Relaxed point defects in Mg3Zn2O5 (R-3m)

Each is one defect in a periodic cell, named by the atoms that it adds and removes. Nearby atoms may have rearranged, and its site needn't be the most stable one. Unless it was free, the lattice is the bulk crystal's, which may come from another functional.

Mg in place of one O atom (Mg37O59Zn24, charge +1, atomic moments summing to 0.7 μB), loosely relaxed in r2SCAN:
120
Lattice="8.985 5.1875 0 0 10.375 0 0 3.4583 12.1823" pbc="T T T"
Mg 0.034 5.12 0.014
Mg 1.578 7.779 0.015
Mg 7.51 7.764 0.038
Mg 3.016 10.361 0.036
Mg 7.438 12.986 0.004
Mg 1.505 2.536 0.062
Mg 4.467 2.596 0.058
Mg 3.059 5.153 0.136
Mg 5.984 5.199 0.051
Mg 4.552 7.802 0.064
Mg 0.001 10.389 0.082
Mg 5.969 10.365 0.092
O 0.01 8.611 1.137
O 7.513 11.239 1.142
O 0.008 3.436 1.209
O 3.007 3.437 1.242
O 1.507 6.044 1.157
O 7.495 6.049 1.22
O 4.52 6.052 1.242
O 3.018 8.649 1.21
O 6.012 8.649 1.217
O 1.505 11.215 1.213
O 4.492 11.233 1.226
O 5.986 13.835 1.208
Zn 0 6.908 2.414
Zn -0.001 1.731 2.474
Zn 1.497 4.317 2.472
Zn 4.501 4.315 2.494
Zn 3.002 6.922 2.473
Zn 5.994 6.92 2.476
Zn 1.504 9.499 2.458
Zn 4.493 9.509 2.484
Zn 7.494 9.515 2.461
Zn 3.001 12.094 2.479
Zn 5.99 12.109 2.465
Zn 7.484 14.691 2.458
O 1.497 2.599 3.707
O 2.987 5.194 3.711
O 5.98 5.187 3.713
O 1.496 7.776 3.688
O 4.492 7.787 3.72
O 7.48 7.791 3.707
O 2.999 10.374 3.715
O 5.994 10.382 3.707
O 8.983 10.382 3.691
O 4.49 12.969 3.722
O 7.484 12.961 3.685
O 8.983 15.553 3.691
Mg 7.462 6.065 4.847
Mg 8.979 13.811 4.845
Mg 2.991 3.466 4.888
Mg 1.493 6.06 4.882
Mg 4.484 6.058 4.891
Mg 2.997 8.646 4.89
Mg 5.986 8.654 4.889
Mg 8.979 8.664 4.874
Mg 4.49 11.243 4.894
Mg 7.484 11.244 4.877
Mg 1.511 11.252 4.854
Mg 5.976 13.831 4.881
O 8.97 6.945 6.03
O 7.457 14.698 6.035
O 1.49 4.339 6.088
O 4.478 4.329 6.097
O 2.991 6.922 6.098
O 5.983 6.922 6.095
O 1.501 9.51 6.053
O 4.492 9.515 6.1
O 7.48 9.524 6.088
O 2.988 12.111 6.088
O 5.98 12.106 6.093
O 8.978 12.109 6.074
Mg 8.962 15.579 7.048
Mg 2.987 5.199 7.283
Mg 1.488 7.805 7.3
Mg 4.504 7.778 7.295
Mg 7.487 7.791 7.275
Mg 2.97 10.377 7.305
Mg 5.982 10.381 7.282
Mg 8.975 10.416 7.278
Mg 1.48 12.991 7.27
Mg 4.458 12.964 7.288
Mg 7.464 12.978 7.273
Mg 5.987 15.563 7.285
O 8.971 8.729 8.439
O 1.425 11.301 8.384
O 8.918 13.857 8.369
O 7.54 16.417 8.427
O 4.508 6.034 8.5
O 1.497 6.087 8.489
O 3.048 8.619 8.468
O 6.019 8.643 8.496
O 4.466 11.223 8.494
O 7.466 11.274 8.488
O 2.952 13.838 8.491
O 5.921 13.81 8.451
Mg 0.085 10.304 9.47
Zn 1.51 4.428 9.746
Zn 6.034 6.887 9.739
Zn 0.013 7.007 9.717
Zn 7.468 9.634 9.748
Zn 2.934 12.043 9.724
Zn 3.07 6.825 9.767
Zn 4.62 9.483 9.766
Zn 5.915 12.036 9.751
Zn 4.366 14.656 9.755
Zn 7.026 14.502 9.899
Zn 8.94 17.775 9.854
Zn 2.008 9.229 10.029
O 0.007 5.158 11.01
O 2.99 5.154 11.043
O 4.488 7.785 11.026
O 6.024 10.385 11.043
O 7.491 12.917 11.035
O 1.53 12.978 11.025
O 4.521 12.977 11.013
O 1.558 7.614 11.095
O 7.432 7.847 11.052
O 3.184 10.408 11.101
O 5.869 15.586 11.07

Mg in place of one O atom (Mg37O59Zn24, charge -1, atomic moments summing to 0.7 μB), loosely relaxed in r2SCAN:
120
Lattice="8.985 5.1875 0 0 10.375 0 0 3.4583 12.1823" pbc="T T T"
Mg 2.99 5.188 0.013
Mg 1.508 7.795 0
Mg 4.517 7.764 0.027
Mg 2.986 10.348 0.001
Mg 5.992 10.37 0.013
Mg 8.984 10.406 0.015
Mg 4.462 12.947 0.015
O 7.521 6.011 0.876
O 1.472 11.236 0.936
O 8.961 13.845 0.937
O 2.961 3.444 1.194
O 4.516 6.024 1.198
O 1.5 6.076 1.191
O 3.046 8.611 1.192
O 6.025 8.629 1.2
O 8.984 8.711 1.174
O 4.473 11.216 1.189
O 7.481 11.268 1.195
O 5.929 13.792 1.168
Mg 0.01 10.375 2.083
Zn 6.208 6.799 2.403
Zn 0.016 7.104 2.409
Zn 2.829 11.995 2.401
Zn 4.377 4.282 2.474
Zn 1.5 4.427 2.473
Zn 3.093 6.855 2.485
Zn 4.596 9.462 2.481
Zn 7.475 9.63 2.482
Zn 5.898 12.041 2.471
Zn 8.92 7.38 2.724
Zn 7.058 14.502 2.689
Zn 1.872 9.284 2.774
O 0.005 5.161 3.746
O 4.528 12.991 3.742
O 1.601 2.709 3.785
O 2.993 5.169 3.758
O 5.796 5.212 3.824
O 1.582 7.558 3.816
O 4.474 7.799 3.754
O 7.365 7.975 3.844
O 3.219 10.424 3.806
O 6.003 10.401 3.76
O 7.449 12.833 3.784
Mg 7.427 6.102 4.828
Mg 0.034 8.585 4.828
Mg 1.562 11.25 4.827
Mg 3.041 3.467 4.928
Mg 1.497 5.982 4.947
Mg 4.448 6.087 4.94
Mg 5.933 8.685 4.949
Mg 7.507 11.204 4.931
Mg 4.548 11.286 4.94
Mg 3.038 8.624 4.985
Mg 8.982 8.689 4.986
Mg 5.962 13.824 4.977
O 0.007 6.9 6.133
O 5.974 6.93 6.137
O 1.508 9.505 6.081
O 0.007 12.093 6.059
O 3.015 12.116 6.13
O 7.505 14.701 6.056
O 1.505 4.324 6.157
O 3.01 6.909 6.169
O 4.503 9.517 6.168
O 7.488 9.533 6.17
O 5.991 12.111 6.155
O 4.488 14.696 6.164
Mg 0.006 10.368 7.248
Mg 3.007 5.188 7.343
Mg 1.498 7.777 7.313
Mg 7.48 7.776 7.309
Mg 2.997 10.385 7.311
Mg 5.99 10.386 7.345
Mg 1.511 12.958 7.306
Mg 4.494 12.975 7.348
Mg 7.501 12.968 7.306
Mg 5.995 15.573 7.307
Mg 0.002 5.193 7.351
Mg 4.497 7.783 7.353
O 7.497 16.405 8.443
O 0.004 3.442 8.468
O 1.512 6.065 8.49
O 4.506 6.055 8.507
O 0.003 8.646 8.464
O 2.989 8.655 8.501
O 5.98 8.651 8.493
O 1.495 11.222 8.451
O 4.484 11.25 8.5
O 7.48 11.259 8.494
O 3.008 13.834 8.495
O 6.005 13.843 8.492
Zn 1.537 4.336 9.707
Zn 5.976 6.89 9.729
Zn 0.002 6.951 9.735
Zn 1.497 9.506 9.74
Zn 7.452 9.525 9.705
Zn 0.001 12.05 9.682
Zn 3.01 12.081 9.74
Zn 7.491 14.691 9.735
Zn 2.995 6.925 9.767
Zn 4.484 9.513 9.764
Zn 5.99 12.116 9.764
Zn 4.5 14.693 9.767
O 0.006 5.229 10.877
O 7.447 7.737 10.869
O 1.537 12.935 10.894
O 3.018 5.197 10.972
O 1.497 7.791 11.01
O 4.478 7.775 11.013
O 0 10.343 10.956
O 2.996 10.367 11.014
O 5.96 10.39 10.963
O 4.502 12.964 11.017
O 7.488 12.977 11.01
O 5.987 15.547 11.007
Mg 8.98 8.632 11.852
Mg 1.473 6.056 12.17
Mg 5.99 8.618 12.154
Mg 7.51 11.238 12.163
Mg 7.469 16.432 12.161

Zn in place of one O atom (Mg36O59Zn25, charge +2), loosely relaxed in r2SCAN:
120
Lattice="8.985 5.1875 0 0 10.375 0 0 3.4583 12.1823" pbc="T T T"
Mg 1.5 2.579 0.039
Mg 4.477 2.6 0.039
Mg 5.978 5.198 0.039
Mg 4.509 7.787 0.038
Mg 7.486 7.767 0.04
Mg 3.007 10.385 0.039
Mg 0 0.026 0.079
Mg 0.001 5.108 0.055
Mg 3.019 5.176 0.082
Mg 1.565 7.82 0.052
Mg 5.967 10.363 0.081
Mg 7.421 13.008 0.053
O 1.476 6.065 1.132
O 0 8.623 1.134
O 7.51 11.252 1.132
O 0 3.435 1.199
O 2.989 3.458 1.202
O 7.485 6.049 1.203
O 4.492 6.058 1.203
O 5.996 8.646 1.202
O 3.014 8.658 1.197
O 1.5 11.236 1.203
O 4.493 11.245 1.202
O 5.971 13.846 1.197
Zn 0.001 6.919 2.433
Zn 0.001 1.73 2.474
Zn 1.497 4.318 2.466
Zn 4.494 4.321 2.472
Zn 3.001 6.925 2.464
Zn 5.991 6.917 2.466
Zn 1.503 9.516 2.466
Zn 4.492 9.509 2.473
Zn 7.489 9.505 2.466
Zn 2.995 12.105 2.466
Zn 5.985 12.112 2.463
Zn 7.483 14.703 2.465
O 1.497 2.59 3.711
O 0.001 5.193 3.689
O 2.989 5.192 3.69
O 5.989 5.185 3.711
O 1.499 7.782 3.689
O 4.501 7.779 3.711
O 7.491 7.778 3.712
O 0.001 10.365 3.704
O 2.999 10.373 3.711
O 5.998 10.38 3.689
O 4.487 12.966 3.71
O 7.488 12.97 3.689
Mg 0.001 3.462 4.883
Mg 2.99 3.46 4.878
Mg 4.492 6.048 4.878
Mg 1.501 6.055 4.871
Mg 7.482 6.052 4.878
Mg 0.001 8.635 4.871
Mg 3.005 8.642 4.882
Mg 5.998 8.648 4.878
Mg 1.505 11.239 4.877
Mg 4.496 11.236 4.878
Mg 7.487 11.243 4.871
Mg 5.983 13.829 4.882
O 1.497 4.333 6.082
O 4.481 4.319 6.085
O 0.001 6.926 6.098
O 3.003 6.911 6.083
O 6.001 6.91 6.107
O 1.502 9.505 6.09
O 4.507 9.507 6.085
O 7.49 9.521 6.082
O 0.001 12.102 6.093
O 2.987 12.097 6.107
O 5.985 12.099 6.083
O 7.485 14.692 6.091
Mg 0.001 10.37 7.211
Mg 0.001 5.215 7.27
Mg 2.993 5.188 7.264
Mg 1.513 7.78 7.272
Mg 4.52 7.767 7.271
Mg 7.497 7.791 7.273
Mg 3.005 10.361 7.273
Mg 5.995 10.376 7.264
Mg 1.491 12.978 7.273
Mg 4.468 12.955 7.27
Mg 7.475 12.968 7.273
Mg 5.982 15.55 7.273
O 0.001 3.539 8.424
O 3.069 8.604 8.423
O 5.919 13.793 8.424
O 4.513 6.02 8.489
O 1.513 6.088 8.49
O 6.033 8.641 8.49
O 0.002 8.685 8.516
O 1.464 11.216 8.518
O 4.474 11.208 8.489
O 7.475 11.276 8.49
O 2.954 13.828 8.49
O 7.524 16.405 8.52
Zn 1.528 4.433 9.743
Zn 3.076 6.832 9.743
Zn 0.001 6.949 9.738
Zn 6.011 6.899 9.737
Zn 4.61 9.482 9.741
Zn 7.459 9.622 9.743
Zn 5.911 12.022 9.743
Zn 2.975 12.085 9.736
Zn 4.376 14.668 9.742
Zn 1.945 9.252 9.821
Zn 0.002 10.373 9.823
Zn 7.043 14.443 9.821
Zn 8.984 17.808 9.821
O 0.001 5.176 10.997
O 2.993 5.187 11.029
O 1.51 7.744 11.034
O 4.481 7.789 10.995
O 7.46 7.81 11.034
O 3.036 10.384 11.033
O 5.994 10.377 11.029
O 7.476 12.933 11.033
O 1.525 12.996 11.032
O 4.504 12.976 10.996
O 5.951 15.571 11.034

Zn in place of one O atom (Mg36O59Zn25, charge +4), loosely relaxed in r2SCAN:
120
Lattice="8.985 5.1875 0 0 10.375 0 0 3.4583 12.1823" pbc="T T T"
Mg 1.499 2.562 0.053
Mg 4.462 2.612 0.051
Mg 3.006 5.186 0.105
Mg 5.962 5.208 0.053
Mg 7.485 7.749 0.053
Mg 4.523 7.799 0.051
Mg 0 10.39 0.106
Mg 3.023 10.396 0.054
Mg 5.978 10.372 0.106
Mg 0 5.031 0.167
Mg 1.635 7.865 0.172
Mg 7.352 13.052 0.171
O 1.45 6.081 1.113
O 0 8.599 1.121
O 7.533 11.269 1.112
O 2.966 3.464 1.193
O 7.476 6.029 1.2
O 4.478 6.078 1.196
O 8.984 8.575 1.221
O 3.059 8.685 1.222
O 6.017 8.652 1.195
O 1.507 11.216 1.2
O 4.507 11.266 1.195
O 5.927 13.871 1.221
Zn 0 1.721 2.485
Zn 1.505 4.304 2.49
Zn 4.486 4.325 2.484
Zn 0.001 6.916 2.452
Zn 3.025 6.921 2.492
Zn 5.988 6.92 2.47
Zn 1.518 9.53 2.491
Zn 4.502 9.513 2.485
Zn 7.481 9.491 2.491
Zn 2.998 12.109 2.469
Zn 5.964 12.108 2.49
Zn 7.472 14.717 2.49
O 1.5 2.591 3.715
O 0.002 5.193 3.682
O 2.989 5.19 3.685
O 5.984 5.188 3.715
O 1.509 7.779 3.68
O 4.511 7.777 3.718
O 7.488 7.779 3.716
O 0.002 10.363 3.705
O 3.006 10.376 3.716
O 6 10.379 3.686
O 4.479 12.964 3.716
O 7.481 12.967 3.68
Mg 0.002 8.615 4.839
Mg 0.001 3.47 4.876
Mg 2.993 3.461 4.88
Mg 4.493 6.046 4.879
Mg 1.505 6.051 4.868
Mg 7.465 6.063 4.854
Mg 3.016 8.639 4.876
Mg 5.996 8.65 4.881
Mg 4.496 11.235 4.879
Mg 7.483 11.239 4.868
Mg 1.523 11.251 4.855
Mg 5.973 13.826 4.875
O 0.002 1.737 6.09
O 1.497 4.338 6.085
O 4.476 4.315 6.089
O 0.002 6.939 6.1
O 3.011 6.908 6.083
O 6.015 6.902 6.124
O 1.512 9.498 6.08
O 4.511 9.503 6.091
O 7.492 9.527 6.085
O 2.972 12.089 6.125
O 5.977 12.095 6.083
O 7.477 14.687 6.08
Mg 0.003 10.366 7.034
Mg 1.534 7.765 7.248
Mg 7.453 12.953 7.248
Mg 0.002 5.226 7.255
Mg 2.994 5.188 7.253
Mg 4.53 7.761 7.26
Mg 7.496 7.817 7.257
Mg 3.025 10.349 7.256
Mg 5.994 10.376 7.253
Mg 4.457 12.949 7.26
Mg 1.492 13.002 7.258
Mg 5.961 15.537 7.254
O 0.002 3.541 8.419
O 3.071 8.6 8.415
O 5.916 13.788 8.413
O 4.529 6.01 8.502
O 1.515 6.103 8.498
O 6.047 8.636 8.504
O 0 8.682 8.518
O 1.457 11.205 8.544
O 4.457 11.197 8.503
O 7.473 11.29 8.498
O 2.94 13.823 8.505
O 7.528 16.4 8.54
Zn 8.98 15.546 9.436
Zn 1.528 4.447 9.726
Zn 3.084 6.821 9.724
Zn 0.002 6.913 9.75
Zn 4.62 9.482 9.727
Zn 7.458 9.634 9.727
Zn 5.902 12.006 9.724
Zn 4.365 14.671 9.727
Zn 5.987 6.918 9.756
Zn 1.998 9.234 9.831
Zn 2.998 12.105 9.757
Zn 0.001 12.664 9.832
Zn 6.983 14.413 9.836
O 0.001 5.151 10.993
O 2.993 5.189 11.023
O 7.485 7.732 11.042
O 1.449 7.81 11.038
O 4.458 7.804 10.988
O 2.953 10.409 11.047
O 5.993 10.376 11.023
O 1.5 12.917 11.043
O 4.529 12.992 10.988
O 7.538 12.994 11.039
O 6.034 15.598 11.044

Zn in place of one O atom (Mg36O59Zn25, charge -2), loosely relaxed in r2SCAN:
120
Lattice="8.985 5.1875 0 0 10.375 0 0 3.4583 12.1823" pbc="T T T"
Mg 1.486 2.522 0.037
Mg 4.425 2.644 0.034
Mg 5.913 5.224 0.036
Mg 7.489 7.703 0.041
Mg 4.545 7.828 0.033
Mg 3.057 10.412 0.036
Mg 6.005 10.389 0.003
Mg 8.981 15.55 0.018
O 2.982 3.466 1.242
O 7.479 6.048 1.247
O 1.483 6.063 1.158
O 4.477 6.067 1.237
O 8.98 8.614 1.223
O 3.013 8.669 1.215
O 5.99 8.653 1.246
O 1.497 11.236 1.247
O 4.495 11.249 1.241
O 7.494 11.25 1.157
O 8.981 13.835 1.171
O 5.96 13.857 1.221
Zn 1.494 4.326 2.439
Zn 2.989 6.926 2.434
Zn 7.489 9.512 2.44
Zn 5.991 12.113 2.438
Zn 8.984 12.108 2.38
Zn 0 1.721 2.477
Zn 4.489 4.333 2.461
Zn 5.989 6.917 2.475
Zn 1.496 9.515 2.451
Zn 4.494 9.518 2.463
Zn 2.993 12.105 2.473
Zn 7.486 14.704 2.454
O 1.503 2.592 3.714
O 0.002 5.174 3.676
O 2.992 5.188 3.705
O 5.985 5.189 3.714
O 1.499 7.773 3.677
O 4.487 7.785 3.706
O 7.488 7.781 3.715
O 0.002 10.367 3.711
O 3.004 10.375 3.713
O 6 10.378 3.704
O 4.501 12.973 3.708
O 7.491 12.961 3.678
Mg 0.005 3.455 4.884
Mg 3 3.458 4.883
Mg 1.496 6.042 4.863
Mg 7.49 6.046 4.91
Mg 4.486 6.056 4.881
Mg 0.004 8.638 4.889
Mg 3 8.641 4.876
Mg 5.99 8.647 4.881
Mg 1.501 11.231 4.907
Mg 4.506 11.244 4.88
Mg 7.497 11.23 4.864
Mg 5.99 13.83 4.877
O 0.007 1.745 6.05
O 0.005 6.866 6.022
O 5.955 6.935 6.041
O 1.527 9.489 6.035
O 3.035 12.119 6.045
O 7.469 14.675 6.036
O 1.504 4.323 6.072
O 4.486 4.322 6.074
O 2.997 6.907 6.067
O 4.508 9.51 6.072
O 7.49 9.51 6.073
O 5.997 12.095 6.067
Mg 0.006 5.204 7.307
Mg 2.997 5.182 7.296
Mg 1.52 7.759 7.257
Mg 4.519 7.766 7.312
Mg 7.49 7.791 7.274
Mg 3.024 10.364 7.265
Mg 6 10.373 7.296
Mg 7.483 12.949 7.259
Mg 1.505 12.973 7.277
Mg 4.478 12.953 7.307
Mg 5.974 15.553 7.267
Mg 0.004 10.363 7.381
O 0.016 8.521 8.254
O 1.604 11.272 8.285
O 7.399 16.471 8.265
O 0.006 3.498 8.445
O 3.042 8.617 8.439
O 5.95 13.799 8.434
O 1.517 6.037 8.463
O 4.479 6.04 8.469
O 5.999 8.66 8.471
O 4.518 11.226 8.465
O 7.481 11.229 8.469
O 2.997 13.843 8.472
Zn 6.163 6.822 9.731
Zn 0.003 7.106 9.731
Zn 2.873 12.043 9.728
Zn 1.51 4.416 9.776
Zn 3.051 6.865 9.775
Zn 1.77 9.38 9.762
Zn 4.572 9.483 9.774
Zn 7.474 9.593 9.779
Zn 5.935 12.038 9.775
Zn 0.011 12.439 9.819
Zn 7.204 14.518 9.781
Zn 4.421 14.69 9.775
Zn 8.968 15.556 10.519
O 4.449 7.807 11.033
O 8.981 10.331 11.042
O 4.523 12.993 11.026
O 2.99 5.192 11.057
O 1.564 7.567 11.073
O 7.334 7.963 11.084
O 3.206 10.427 11.062
O 5.982 10.375 11.059
O 7.405 12.74 11.083
O 1.643 13.153 11.074
O 5.765 15.614 11.082
Mg 1.602 11.315 12.133
Mg 8.98 13.698 12.14
Mg 7.368 16.506 12.148
Mg 2.964 8.664 12.176

Zn in place of one O atom (Mg36O59Zn25, charge -4), loosely relaxed in r2SCAN:
120
Lattice="8.985 5.1875 0 0 10.375 0 0 3.4583 12.1823" pbc="T T T"
Mg 1.482 2.507 0.03
Mg 4.428 2.652 0.023
Mg 5.91 5.22 0.023
Mg 7.502 7.695 0.027
Mg 4.56 7.841 0.03
Mg 1.595 7.854 0.042
Mg 8.977 10.26 0.034
Mg 3.079 10.411 0.029
Mg 7.393 13.03 0.026
O 2.997 3.449 1.241
O 4.503 6.062 1.242
O 7.479 6.058 1.244
O 5.99 8.634 1.246
O 8.984 8.589 1.241
O 3.04 8.681 1.246
O 1.51 11.251 1.249
O 4.487 11.253 1.242
O 5.95 13.865 1.236
O 1.569 6.011 1.302
O 0.004 8.739 1.308
O 7.414 11.193 1.306
Zn 4.476 4.344 2.449
Zn 0.002 6.923 2.357
Zn 0.003 1.705 2.472
Zn 1.509 4.305 2.453
Zn 3.008 6.921 2.453
Zn 5.992 6.917 2.468
Zn 1.503 9.533 2.469
Zn 4.512 9.531 2.454
Zn 7.481 9.489 2.458
Zn 2.997 12.109 2.467
Zn 5.982 12.114 2.453
Zn 7.485 14.718 2.466
O 1.511 2.598 3.722
O 0.002 5.158 3.699
O 3.016 5.174 3.745
O 5.989 5.193 3.72
O 1.503 7.773 3.705
O 4.482 7.786 3.711
O 7.479 7.785 3.721
O 0.002 10.397 3.746
O 3.004 10.381 3.718
O 5.976 10.364 3.745
O 4.514 12.976 3.708
O 7.488 12.963 3.706
Mg 0.002 3.461 4.876
Mg 3.016 3.461 4.878
Mg 1.492 6.036 4.853
Mg 4.485 6.057 4.879
Mg 7.493 6.051 4.913
Mg 0.004 8.641 4.888
Mg 2.998 8.639 4.868
Mg 5.977 8.648 4.88
Mg 1.498 11.239 4.914
Mg 4.509 11.248 4.876
Mg 7.499 11.226 4.854
Mg 5.994 13.83 4.873
O 0 1.773 6.032
O 0.003 6.846 5.997
O 5.938 6.944 6.01
O 1.535 9.485 6.018
O 3.059 12.135 6.002
O 7.457 14.677 6.027
O 1.509 4.329 6.069
O 4.49 4.32 6.076
O 3 6.899 6.065
O 4.505 9.508 6.069
O 7.481 9.518 6.07
O 5.993 12.09 6.068
Mg 1.53 7.736 7.226
Mg 7.472 7.824 7.248
Mg 3.051 10.361 7.235
Mg 7.46 12.927 7.237
Mg 1.516 13.015 7.243
Mg 0.001 5.225 7.316
Mg 2.996 5.183 7.314
Mg 4.528 7.756 7.32
Mg 5.994 10.372 7.315
Mg 4.461 12.945 7.325
Mg 5.947 15.549 7.251
Mg 8.981 15.562 7.411
O 1.656 11.321 8.141
O 0.007 8.46 8.15
O 7.334 16.514 8.175
O 0.001 3.511 8.415
O 3.043 8.611 8.404
O 5.948 13.802 8.42
O 1.516 6.033 8.461
O 4.466 6.041 8.465
O 5.983 8.668 8.466
O 4.518 11.227 8.463
O 7.471 11.222 8.464
O 2.999 13.852 8.467
Zn 1.608 9.431 9.565
Zn -0.001 12.262 9.626
Zn 7.371 14.605 9.623
Zn 6.191 6.791 9.746
Zn -0.001 7.167 9.749
Zn 1.505 4.364 9.78
Zn 3.01 6.891 9.779
Zn 4.519 9.504 9.781
Zn 7.479 9.55 9.777
Zn 2.744 11.958 9.755
Zn 5.949 12.072 9.782
Zn 4.45 14.684 9.78
Zn 0.018 10.38 10.757
O 2.996 5.192 11.047
O 4.432 7.817 11.029
O 8.983 10.308 11.036
O 5.989 10.375 11.047
O 4.553 13.009 11.042
O 1.545 7.554 11.099
O 7.322 7.941 11.089
O 3.217 10.449 11.103
O 7.421 12.742 11.096
O 1.662 13.146 11.104
O 5.773 15.63 11.09
Mg 2.928 8.687 12.134
Mg 6.044 13.869 12.149
Mg 8.983 18.964 12.154

Zn in place of one O atom (Mg36O59Zn25, charge +3, atomic moments summing to 0.6 μB), loosely relaxed in r2SCAN:
120
Lattice="8.985 5.1875 0 0 10.375 0 0 3.4583 12.1823" pbc="T T T"
Mg 1.501 2.57 0.046
Mg 4.47 2.604 0.044
Mg 5.971 5.202 0.045
Mg 4.515 7.792 0.043
Mg 7.485 7.758 0.047
Mg 3.014 10.39 0.045
Mg 0.001 5.061 0.11
Mg 3.014 5.178 0.094
Mg 1.605 7.843 0.111
Mg 0 10.396 0.093
Mg 5.971 10.366 0.093
Mg 7.38 13.03 0.111
O 1.461 6.072 1.117
O 0 8.606 1.121
O 7.524 11.259 1.117
O -0.001 3.41 1.212
O 2.979 3.46 1.2
O 7.48 6.038 1.203
O 4.485 6.068 1.199
O 6.006 8.648 1.2
O 3.035 8.67 1.21
O 1.504 11.225 1.203
O 4.5 11.255 1.199
O 5.95 13.857 1.209
Zn 0.001 6.918 2.442
Zn 0 1.725 2.481
Zn 1.501 4.309 2.479
Zn 4.491 4.323 2.478
Zn 3.01 6.921 2.477
Zn 5.989 6.919 2.47
Zn 1.508 9.521 2.476
Zn 4.495 9.511 2.478
Zn 7.485 9.496 2.479
Zn 2.997 12.107 2.47
Zn 5.977 12.109 2.476
Zn 7.478 14.709 2.476
O 1.498 2.591 3.715
O 0.001 5.194 3.685
O 2.988 5.192 3.688
O 5.986 5.187 3.714
O 1.503 7.781 3.685
O 4.503 7.78 3.715
O 7.49 7.778 3.716
O 0.001 10.363 3.703
O 3.001 10.375 3.714
O 6 10.38 3.688
O 4.485 12.967 3.715
O 7.485 12.969 3.685
Mg 0.001 3.467 4.881
Mg 2.991 3.461 4.881
Mg 4.492 6.049 4.881
Mg 1.502 6.054 4.872
Mg 7.474 6.058 4.867
Mg 0.001 8.627 4.857
Mg 3.009 8.642 4.881
Mg 5.996 8.649 4.881
Mg 1.513 11.245 4.867
Mg 4.495 11.237 4.881
Mg 7.485 11.242 4.872
Mg 5.979 13.829 4.88
O 0.001 1.731 6.09
O 1.497 4.337 6.085
O 4.478 4.319 6.088
O 0.001 6.936 6.1
O 3.006 6.911 6.084
O 6.01 6.907 6.117
O 1.505 9.504 6.085
O 4.509 9.507 6.088
O 7.491 9.525 6.085
O 2.978 12.094 6.116
O 5.982 12.099 6.084
O 7.483 14.691 6.086
Mg 0.002 10.369 7.125
Mg 0.001 5.224 7.264
Mg 2.993 5.189 7.26
Mg 1.523 7.776 7.262
Mg 4.526 7.765 7.266
Mg 7.498 7.803 7.266
Mg 3.013 10.356 7.265
Mg 5.994 10.377 7.26
Mg 1.489 12.99 7.266
Mg 4.461 12.952 7.266
Mg 7.465 12.963 7.263
Mg 5.974 15.544 7.265
O 0.001 3.544 8.42
O 3.071 8.603 8.418
O 5.916 13.791 8.418
O 4.523 6.015 8.495
O 1.514 6.098 8.495
O 6.042 8.638 8.498
O 0.002 8.696 8.521
O 1.453 11.209 8.525
O 4.464 11.203 8.495
O 7.473 11.286 8.495
O 2.944 13.825 8.497
O 7.536 16.397 8.527
Zn 0.002 10.368 9.61
Zn 1.529 4.441 9.735
Zn 3.082 6.826 9.733
Zn 0.001 6.931 9.742
Zn 6.001 6.905 9.742
Zn 4.615 9.482 9.733
Zn 7.457 9.629 9.735
Zn 5.906 12.016 9.733
Zn 2.985 12.091 9.742
Zn 4.372 14.669 9.733
Zn 1.973 9.236 9.828
Zn -0.001 12.647 9.827
Zn 7.015 14.426 9.828
O 0.001 5.163 10.995
O 2.993 5.187 11.026
O 1.482 7.771 11.038
O 4.472 7.795 10.992
O 7.472 7.77 11.038
O 2.996 10.393 11.038
O 5.993 10.376 11.026
O 1.514 12.956 11.036
O 4.514 12.982 10.992
O 7.505 12.96 11.037
O 5.99 15.581 11.038
